Relaxed structures: amorphous La0.8Zr0.2O1.6 on GaN

The learned potential PET-MAD made the insulator by melting and quenching. DFT then relaxed each cell, the stacks only partly.

A periodic stack with two interfaces, and hydrogen caps where the channel is cut (Ga120H18La28N120O65Zr7), relaxed in r2SCAN:
358
Lattice="9.5674 5.5237 0 -9.5674 5.5237 0 0 0 46.428" pbc="T T T"
Ga 3.332 5.612 0.084
Ga 6.218 5.649 0.116
Ga 4.747 8.108 0.161
Ga -3.199 5.486 0.293
N -4.819 4.533 0.53
N 1.648 4.661 0.537
N 7.89 4.668 0.55
N -0.001 1.861 0.638
N -7.969 4.615 0.61
N -1.582 4.575 0.615
N -3.234 7.346 0.628
N -0.037 7.395 0.617
N 3.168 1.845 0.657
N -3.168 1.892 0.809
N 4.784 4.571 0.76
N 3.097 7.395 0.762
Ga -7.971 4.602 2.549
Ga 1.605 4.608 2.537
Ga 7.966 4.619 2.545
Ga 0.005 1.839 2.567
Ga 3.18 1.843 2.571
Ga -4.812 4.591 2.591
Ga -1.573 4.586 2.597
Ga -3.196 7.386 2.603
Ga 0.002 7.37 2.557
Ga -3.176 1.847 2.686
Ga 4.782 4.596 2.656
Ga 3.164 7.367 2.656
N 0 0 3.237
N -4.784 2.762 3.237
N -1.595 2.762 3.237
N 1.595 2.762 3.237
N 4.784 2.762 3.237
N -6.378 5.524 3.237
N -3.189 5.524 3.237
N 0 5.524 3.237
N 3.189 5.524 3.237
N 6.378 5.524 3.237
N -1.595 8.286 3.237
N 1.595 8.286 3.237
Ga 0 0 5.194
Ga -4.784 2.762 5.194
Ga -1.595 2.762 5.194
Ga 1.595 2.762 5.194
Ga 4.784 2.762 5.194
Ga -6.378 5.524 5.194
Ga -3.189 5.524 5.194
Ga 0 5.524 5.194
Ga 3.189 5.524 5.194
Ga 6.378 5.524 5.194
Ga -1.595 8.286 5.194
Ga 1.595 8.286 5.194
N -3.189 1.841 5.834
N 0 1.841 5.834
N 3.189 1.841 5.834
N -7.973 4.603 5.834
N -4.784 4.603 5.834
N -1.595 4.603 5.834
N 1.595 4.603 5.834
N 4.784 4.603 5.834
N 7.973 4.603 5.834
N -3.189 7.365 5.834
N 0 7.365 5.834
N 3.189 7.365 5.834
Ga -3.189 1.841 7.792
Ga 0 1.841 7.792
Ga 3.189 1.841 7.792
Ga -7.973 4.603 7.792
Ga -4.784 4.603 7.792
Ga -1.595 4.603 7.792
Ga 1.595 4.603 7.792
Ga 4.784 4.603 7.792
Ga 7.973 4.603 7.792
Ga -3.189 7.365 7.792
Ga 0 7.365 7.792
Ga 3.189 7.365 7.792
N 0 0 8.432
N -4.784 2.762 8.432
N -1.595 2.762 8.432
N 1.595 2.762 8.432
N 4.784 2.762 8.432
N -6.378 5.524 8.432
N -3.189 5.524 8.432
N 0 5.524 8.432
N 3.189 5.524 8.432
N 6.378 5.524 8.432
N -1.595 8.286 8.432
N 1.595 8.286 8.432
Ga 0 0 10.389
Ga -4.784 2.762 10.389
Ga -1.595 2.762 10.389
Ga 1.595 2.762 10.389
Ga 4.784 2.762 10.389
Ga -6.378 5.524 10.389
Ga -3.189 5.524 10.389
Ga 0 5.524 10.389
Ga 3.189 5.524 10.389
Ga 6.378 5.524 10.389
Ga -1.595 8.286 10.389
Ga 1.595 8.286 10.389
N -3.189 1.841 11.029
N 0 1.841 11.029
N 3.189 1.841 11.029
N -7.973 4.603 11.029
N -4.784 4.603 11.029
N -1.595 4.603 11.029
N 1.595 4.603 11.029
N 4.784 4.603 11.029
N 7.973 4.603 11.029
N -3.189 7.365 11.029
N 0 7.365 11.029
N 3.189 7.365 11.029
H -3.189 1.841 12.049
H 0 1.841 12.049
H 3.189 1.841 12.049
H -7.973 4.603 12.049
H -1.595 4.603 12.049
H 4.784 4.603 12.049
H -3.189 7.365 12.049
H 0 7.365 12.049
H 3.189 7.365 12.049
H -3.189 1.841 16.009
H 0 1.841 16.009
H 3.189 1.841 16.009
H -7.973 4.603 16.009
H -1.595 4.603 16.009
H 4.784 4.603 16.009
H -3.189 7.365 16.009
H 0 7.365 16.009
H 3.189 7.365 16.009
N -3.189 1.841 17.029
N 0 1.841 17.029
N 3.189 1.841 17.029
N -7.973 4.603 17.029
N -4.784 4.603 17.029
N -1.595 4.603 17.029
N 1.595 4.603 17.029
N 4.784 4.603 17.029
N 7.973 4.603 17.029
N -3.189 7.365 17.029
N 0 7.365 17.029
N 3.189 7.365 17.029
Ga 0 0 17.669
Ga -4.784 2.762 17.669
Ga -1.595 2.762 17.669
Ga 1.595 2.762 17.669
Ga 4.784 2.762 17.669
Ga -6.378 5.524 17.669
Ga -3.189 5.524 17.669
Ga 0 5.524 17.669
Ga 3.189 5.524 17.669
Ga 6.378 5.524 17.669
Ga -1.595 8.286 17.669
Ga 1.595 8.286 17.669
N 0 0 19.626
N -4.784 2.762 19.626
N -1.595 2.762 19.626
N 1.595 2.762 19.626
N 4.784 2.762 19.626
N -6.378 5.524 19.626
N -3.189 5.524 19.626
N 0 5.524 19.626
N 3.189 5.524 19.626
N 6.378 5.524 19.626
N -1.595 8.286 19.626
N 1.595 8.286 19.626
Ga -3.189 1.841 20.266
Ga 0 1.841 20.266
Ga 3.189 1.841 20.266
Ga -7.973 4.603 20.266
Ga -4.784 4.603 20.266
Ga -1.595 4.603 20.266
Ga 1.595 4.603 20.266
Ga 4.784 4.603 20.266
Ga 7.973 4.603 20.266
Ga -3.189 7.365 20.266
Ga 0 7.365 20.266
Ga 3.189 7.365 20.266
N -3.189 1.841 22.223
N 0 1.841 22.223
N 3.189 1.841 22.223
N -7.973 4.603 22.223
N -4.784 4.603 22.223
N -1.595 4.603 22.223
N 1.595 4.603 22.223
N 4.784 4.603 22.223
N 7.973 4.603 22.223
N -3.189 7.365 22.223
N 0 7.365 22.223
N 3.189 7.365 22.223
Ga 0 0 22.863
Ga -4.784 2.762 22.863
Ga -1.595 2.762 22.863
Ga 1.595 2.762 22.863
Ga 4.784 2.762 22.863
Ga -6.378 5.524 22.863
Ga -3.189 5.524 22.863
Ga 0 5.524 22.863
Ga 3.189 5.524 22.863
Ga 6.378 5.524 22.863
Ga -1.595 8.286 22.863
Ga 1.595 8.286 22.863
N 0 0 24.82
N -4.784 2.762 24.82
N -1.595 2.762 24.82
N 1.595 2.762 24.82
N 4.784 2.762 24.82
N -6.378 5.524 24.82
N -3.189 5.524 24.82
N 0 5.524 24.82
N 3.189 5.524 24.82
N 6.378 5.524 24.82
N -1.595 8.286 24.82
N 1.595 8.286 24.82
Ga -3.166 1.831 25.442
Ga -0.02 1.837 25.433
Ga 1.584 4.62 25.419
Ga 3.18 7.363 25.4
Ga -7.971 4.602 25.495
Ga -4.769 4.629 25.452
Ga -1.598 4.607 25.52
Ga 4.797 4.586 25.459
Ga 7.972 4.601 25.482
Ga -6.356 7.363 25.451
Ga -3.186 7.362 25.532
Ga -0.017 7.361 25.47
N 3.211 7.355 27.346
N -3.166 1.845 27.404
N -0.011 1.865 27.375
N -4.739 4.62 27.414
N 1.598 4.613 27.365
N 4.809 4.555 27.379
N 7.967 4.647 27.411
N -6.361 7.369 27.43
N -0.032 7.351 27.389
N -1.588 4.603 27.458
N -3.195 7.355 27.494
N 1.618 10.106 27.456
Ga -4.766 2.769 27.719
Ga 1.591 2.766 27.731
Ga 3.227 5.499 27.926
Ga 1.574 8.215 27.987
Ga -0.002 0.026 28.061
Ga -6.331 5.526 28.096
Ga 0 5.53 28.113
Ga 6.356 5.524 28.054
Ga -1.591 8.323 28.127
Ga -1.581 2.778 28.158
Ga -3.15 5.522 28.245
Ga -4.77 8.273 28.17
O 3.265 5.443 29.721
O 0.136 0.293 29.834
O 1.681 7.899 29.783
O 0.221 5.447 29.906
O -6.1 5.551 29.879
O 6.049 5.666 29.862
O -1.505 8.602 29.892
O -1.601 2.652 29.951
O 4.662 2.825 30.033
O -3.093 5.44 30.054
La 1.705 9.981 30.874
Zr 4.752 4.571 31.007
Zr 1.876 6.235 31.027
La 7.897 6.06 31.341
La -1.607 4.337 31.514
La -4.719 6.363 31.76
La -0.936 7.84 31.842
O 3.206 5.09 32.218
O 6.208 4.422 32.376
O 0.463 5.793 32.385
O 2.338 7.928 32.435
O -0.174 10.003 32.391
O -6.754 5.282 32.701
O -2.465 6.512 32.669
O -2.009 2.313 32.829
O -4.103 4.374 33.013
Zr -5.803 3.522 33.566
O -4.685 7.444 34.145
O 4.597 7.3 34.185
La 2.015 5.8 34.274
La -8.747 5.194 34.377
Zr -2.959 1.751 34.597
La 6.17 3.806 34.734
O 8.093 5.806 34.693
La -2.749 5.656 34.914
O -0.22 5.792 35.05
O -6.491 4.379 35.236
O 2.376 3.947 35.566
O -2.505 3.329 35.677
La -6.062 7.258 35.944
O 5.948 5.767 36.045
O -2.069 7.832 36.033
O 0.31 9.145 36.065
O 1.082 1.145 36.2
La 0.135 3.391 36.566
O 1.867 6.86 36.591
Zr -0.147 7.085 36.642
O -4.155 5.874 36.816
O 4.887 3.256 36.99
La 8.407 5.372 37.16
La 3.935 5.523 37.287
O -1.136 5.323 37.443
La 2.373 9.329 37.369
O 4.203 7.902 37.818
La -3.572 3.864 38.004
O -1.457 1.994 38.1
La -3.031 7.589 38.224
O 1.116 3.492 38.634
O -0.409 7.611 38.695
O 0.603 10.463 38.832
O 7.414 4.393 39.11
O -5.923 4.787 39.182
O 4.16 5.55 39.532
La -0.508 4.938 39.715
O -2.858 5.703 39.665
La 1.218 1.457 39.961
La 7.327 6.731 40.196
La 3.491 7.827 40.216
Zr -0.366 9.13 40.221
O -3.799 2.875 40.325
O -0.536 2.728 40.963
La -4.727 5.427 41.093
O 1.234 8.257 41.237
La 4.649 4.487 41.446
O -0.229 10.856 41.447
O -1.731 8.587 41.655
O -7.056 6.487 41.833
O -0.255 5.609 41.886
O -5.767 3.737 42.224
O 6.395 6.03 42.248
O 3.737 6.519 42.168
O -4.588 7.619 42.153
O 2.573 3.917 42.386
O -2.928 4.505 42.916
La -2.141 6.677 42.938
La -7.773 4.527 43.018
La 1.662 6.276 43.028
La -4.121 2.442 43.216
La -0.453 3.44 43.209
La 7.896 4.745 43.349
Zr 3.225 2.224 43.395
O -0.186 5.469 44.543
O -6.305 5.872 44.51
O -1.957 2.289 44.643
O 1.467 2.712 44.55
O 1.856 8.097 44.569
O -1.8 8.26 44.594
O 0.135 10.879 44.579
O 4.517 3.166 44.666
O 4.794 6.545 45.298
Ga -6.413 5.577 46.307
Ga -0.002 5.563 46.342
Ga 0.012 0.033 46.367
Ga -1.625 2.691 46.399
Ga 1.591 2.77 46.359
Ga 4.732 2.789 46.409
Ga -1.632 8.303 46.386
Ga 1.569 8.301 46.357

A periodic stack with two interfaces, and hydrogen caps where the channel is cut (Ga120H18La28N120O65Zr7), relaxed in r2SCAN:
358
Lattice="9.5674 5.5237 0 -9.5674 5.5237 0 0 0 46.1759" pbc="T T T"
Ga -9.553 5.529 0.021
Ga 4.742 8.285 0.009
Ga 6.386 5.534 0.322
Ga -6.373 5.49 0.46
N -0.001 1.838 0.635
N -3.193 1.863 0.627
N 1.595 4.548 0.613
N -1.604 4.596 0.636
N 4.796 4.581 0.647
N 3.188 7.312 0.648
N -6.345 7.363 0.631
N -3.122 7.37 0.604
N -1.588 10.117 0.649
N -4.757 4.593 0.707
N 0.016 7.367 0.657
N 1.59 10.095 0.694
Ga -3.17 7.365 2.55
Ga -3.183 1.865 2.607
Ga -0.001 1.851 2.566
Ga 3.188 1.874 2.616
Ga -1.591 4.604 2.565
Ga 1.588 4.598 2.554
Ga 4.766 4.596 2.615
Ga -0.002 7.36 2.576
Ga 3.183 7.354 2.576
Ga -1.582 10.108 2.615
Ga 1.571 10.105 2.648
Ga -4.752 4.594 2.651
N 0 0 3.237
N -4.784 2.762 3.237
N -1.595 2.762 3.237
N 1.595 2.762 3.237
N 4.784 2.762 3.237
N -6.378 5.524 3.237
N -3.189 5.524 3.237
N 0 5.524 3.237
N 3.189 5.524 3.237
N 6.378 5.524 3.237
N -1.595 8.286 3.237
N 1.595 8.286 3.237
Ga 0 0 5.194
Ga -4.784 2.762 5.194
Ga -1.595 2.762 5.194
Ga 1.595 2.762 5.194
Ga 4.784 2.762 5.194
Ga -6.378 5.524 5.194
Ga -3.189 5.524 5.194
Ga 0 5.524 5.194
Ga 3.189 5.524 5.194
Ga 6.378 5.524 5.194
Ga -1.595 8.286 5.194
Ga 1.595 8.286 5.194
N -3.189 1.841 5.835
N 0 1.841 5.835
N 3.189 1.841 5.835
N -7.973 4.603 5.835
N -4.784 4.603 5.835
N -1.595 4.603 5.835
N 1.595 4.603 5.835
N 4.784 4.603 5.835
N 7.973 4.603 5.835
N -3.189 7.365 5.835
N 0 7.365 5.835
N 3.189 7.365 5.835
Ga -3.189 1.841 7.792
Ga 0 1.841 7.792
Ga 3.189 1.841 7.792
Ga -7.973 4.603 7.792
Ga -4.784 4.603 7.792
Ga -1.595 4.603 7.792
Ga 1.595 4.603 7.792
Ga 4.784 4.603 7.792
Ga 7.973 4.603 7.792
Ga -3.189 7.365 7.792
Ga 0 7.365 7.792
Ga 3.189 7.365 7.792
N 0 0 8.432
N -4.784 2.762 8.432
N -1.595 2.762 8.432
N 1.595 2.762 8.432
N 4.784 2.762 8.432
N -6.378 5.524 8.432
N -3.189 5.524 8.432
N 0 5.524 8.432
N 3.189 5.524 8.432
N 6.378 5.524 8.432
N -1.595 8.286 8.432
N 1.595 8.286 8.432
Ga 0 0 10.389
Ga -4.784 2.762 10.389
Ga -1.595 2.762 10.389
Ga 1.595 2.762 10.389
Ga 4.784 2.762 10.389
Ga -6.378 5.524 10.389
Ga -3.189 5.524 10.389
Ga 0 5.524 10.389
Ga 3.189 5.524 10.389
Ga 6.378 5.524 10.389
Ga -1.595 8.286 10.389
Ga 1.595 8.286 10.389
N -3.189 1.841 11.029
N 0 1.841 11.029
N 3.189 1.841 11.029
N -7.973 4.603 11.029
N -4.784 4.603 11.029
N -1.595 4.603 11.029
N 1.595 4.603 11.029
N 4.784 4.603 11.029
N 7.973 4.603 11.029
N -3.189 7.365 11.029
N 0 7.365 11.029
N 3.189 7.365 11.029
H -3.189 1.841 12.049
H 0 1.841 12.049
H 3.189 1.841 12.049
H -7.973 4.603 12.049
H -1.595 4.603 12.049
H 4.784 4.603 12.049
H -3.189 7.365 12.049
H 0 7.365 12.049
H 3.189 7.365 12.049
H -3.189 1.841 16.009
H 0 1.841 16.009
H 3.189 1.841 16.009
H -7.973 4.603 16.009
H -1.595 4.603 16.009
H 4.784 4.603 16.009
H -3.189 7.365 16.009
H 0 7.365 16.009
H 3.189 7.365 16.009
N -3.189 1.841 17.029
N 0 1.841 17.029
N 3.189 1.841 17.029
N -7.973 4.603 17.029
N -4.784 4.603 17.029
N -1.595 4.603 17.029
N 1.595 4.603 17.029
N 4.784 4.603 17.029
N 7.973 4.603 17.029
N -3.189 7.365 17.029
N 0 7.365 17.029
N 3.189 7.365 17.029
Ga 0 0 17.669
Ga -4.784 2.762 17.669
Ga -1.595 2.762 17.669
Ga 1.595 2.762 17.669
Ga 4.784 2.762 17.669
Ga -6.378 5.524 17.669
Ga -3.189 5.524 17.669
Ga 0 5.524 17.669
Ga 3.189 5.524 17.669
Ga 6.378 5.524 17.669
Ga -1.595 8.286 17.669
Ga 1.595 8.286 17.669
N 0 0 19.626
N -4.784 2.762 19.626
N -1.595 2.762 19.626
N 1.595 2.762 19.626
N 4.784 2.762 19.626
N -6.378 5.524 19.626
N -3.189 5.524 19.626
N 0 5.524 19.626
N 3.189 5.524 19.626
N 6.378 5.524 19.626
N -1.595 8.286 19.626
N 1.595 8.286 19.626
Ga -3.189 1.841 20.266
Ga 0 1.841 20.266
Ga 3.189 1.841 20.266
Ga -7.973 4.603 20.266
Ga -4.784 4.603 20.266
Ga -1.595 4.603 20.266
Ga 1.595 4.603 20.266
Ga 4.784 4.603 20.266
Ga 7.973 4.603 20.266
Ga -3.189 7.365 20.266
Ga 0 7.365 20.266
Ga 3.189 7.365 20.266
N -3.189 1.841 22.223
N 0 1.841 22.223
N 3.189 1.841 22.223
N -7.973 4.603 22.223
N -4.784 4.603 22.223
N -1.595 4.603 22.223
N 1.595 4.603 22.223
N 4.784 4.603 22.223
N 7.973 4.603 22.223
N -3.189 7.365 22.223
N 0 7.365 22.223
N 3.189 7.365 22.223
Ga 0 0 22.863
Ga -4.784 2.762 22.863
Ga -1.595 2.762 22.863
Ga 1.595 2.762 22.863
Ga 4.784 2.762 22.863
Ga -6.378 5.524 22.863
Ga -3.189 5.524 22.863
Ga 0 5.524 22.863
Ga 3.189 5.524 22.863
Ga 6.378 5.524 22.863
Ga -1.595 8.286 22.863
Ga 1.595 8.286 22.863
N 0 0 24.82
N -4.784 2.762 24.82
N -1.595 2.762 24.82
N 1.595 2.762 24.82
N 4.784 2.762 24.82
N -6.378 5.524 24.82
N -3.189 5.524 24.82
N 0 5.524 24.82
N 3.189 5.524 24.82
N 6.378 5.524 24.82
N -1.595 8.286 24.82
N 1.595 8.286 24.82
Ga 0.004 1.884 25.398
Ga -7.94 4.587 25.403
Ga 7.938 4.592 25.435
Ga -4.774 4.607 25.486
Ga -1.603 4.598 25.482
Ga 1.601 4.614 25.468
Ga 4.779 4.608 25.53
Ga -3.204 7.349 25.487
Ga -6.379 7.361 25.49
Ga -0.005 7.361 25.451
Ga 3.183 7.372 25.485
Ga 6.375 7.362 25.505
N 0.038 1.88 27.345
N -7.965 4.6 27.346
N -1.609 4.546 27.409
N -4.781 4.615 27.42
N 1.609 4.637 27.397
N 7.958 4.626 27.425
N -6.407 7.343 27.431
N -3.233 7.329 27.423
N -0.059 7.349 27.369
N 3.124 7.432 27.432
N 4.77 4.631 27.513
N 6.362 7.357 27.45
Ga 0.019 0.033 27.556
Ga 1.609 2.81 28.049
Ga -0.034 5.503 28.001
Ga -1.648 8.255 28.021
Ga -1.557 2.71 28.108
Ga -4.808 2.78 28.058
Ga -6.37 5.495 28.087
Ga -3.181 5.482 28.145
Ga 3.161 5.609 28.11
Ga -4.812 8.261 28.118
Ga 1.465 8.301 28.058
Ga 6.369 5.559 28.224
O -0.033 5.496 29.814
O -1.799 8.37 29.818
O 1.01 8.67 29.826
O -1.355 2.249 29.858
O -4.865 2.819 29.891
O 1.572 3.003 29.882
O -6.552 5.248 29.899
O 2.899 5.954 29.932
O -4.995 8.125 29.914
O -2.982 5.241 29.958
O 6.57 5.443 30.056
La -0.693 10.242 30.749
Zr 1.619 4.812 30.918
La -2.924 3.183 31.105
La 2.836 8.732 31.108
La -1.528 6.582 31.281
La -6.751 7.108 31.273
La 5.434 3.978 31.488
O 3.118 3.992 32.038
O -8.369 5.108 32.294
O -1.781 9.024 32.345
O 0.548 5.738 32.372
O -4.724 7.315 32.764
O -4.766 2.921 32.888
O -2.329 4.833 32.879
O 1.156 2.445 33.148
O 5.037 5.082 33.975
La -4.474 5.336 33.955
Zr 0.864 0.675 34.084
La -0.312 4.628 34.191
La 3.33 3.182 34.3
O 8.439 6.043 34.387
Zr 4.962 7.026 34.363
O -6.594 6.211 34.587
La -1.567 9.244 34.587
O 1.754 4.684 35.134
O -0.759 6.91 35.177
O 3.563 7.683 35.531
O 0.784 10.063 35.632
O -3.273 1.905 35.752
O 0.902 1.958 35.922
O -3.246 8.426 35.878
O -4.286 5.146 36.253
La 1.254 7.802 36.343
La -1.172 1.429 36.904
O 3.253 2.959 36.974
Zr 1.433 3.991 37.008
O -0.615 4.073 36.993
La -6.989 5.964 36.956
La -2.331 6.536 37.06
La -4.595 3.043 37.395
La 5.236 4.262 37.39
O 1.91 5.901 37.474
O -0.441 7.615 38.137
O 2.691 9.062 38.161
O 7.364 5.165 38.396
O -2.575 2.535 38.538
O 4.513 6.25 38.616
O 1 1.191 38.73
O -3.513 8.136 38.747
O 1.563 4.02 39.183
O -5.933 6.344 39.244
O -2.841 5.523 39.293
La 2.375 6.391 39.593
La -1.027 4.047 39.682
La -1.344 8.953 39.685
Zr 2.151 2.27 39.933
La 6.217 6.608 40.147
Zr -4.135 6.767 40.2
La -6.674 4.292 40.412
O 4.271 8.099 40.895
O -1.971 2.621 41.27
O 3.78 2.36 41.436
O 0.882 2.549 41.406
O -2.929 7.97 41.411
O 3.111 5.248 41.545
O 1.265 8.166 41.497
O -0.465 5.325 41.561
O -4.641 5.346 41.694
O -0.961 10.22 41.758
O -7.715 5.233 42.371
La 5.129 4.181 42.587
O 5.747 6.358 42.634
La -0.539 1.325 42.738
La -3.43 3.472 42.836
La 1.3 4.373 42.899
La -1.763 6.557 42.988
La 3.282 7.208 42.952
Zr 0.443 9.345 43.018
La -5.968 6.486 43.315
O -1.258 8.425 44.237
O 1.673 2.414 44.263
O -1.642 2.747 44.283
O 3.254 5.29 44.314
O -3.417 5.5 44.318
O -4.688 8.24 44.325
O -5.02 3.008 44.416
O -0.049 5.577 44.36
O 1.65 8.328 44.356
O 0.055 10.866 44.424
Ga 1.588 2.712 46.064
Ga -1.572 2.783 46.089
Ga -3.18 5.516 46.123
Ga 3.179 5.469 46.118
Ga -4.712 8.271 46.137
Ga -1.519 8.294 46.057
Ga 0.001 5.523 46.157
Ga 1.606 8.243 46.16
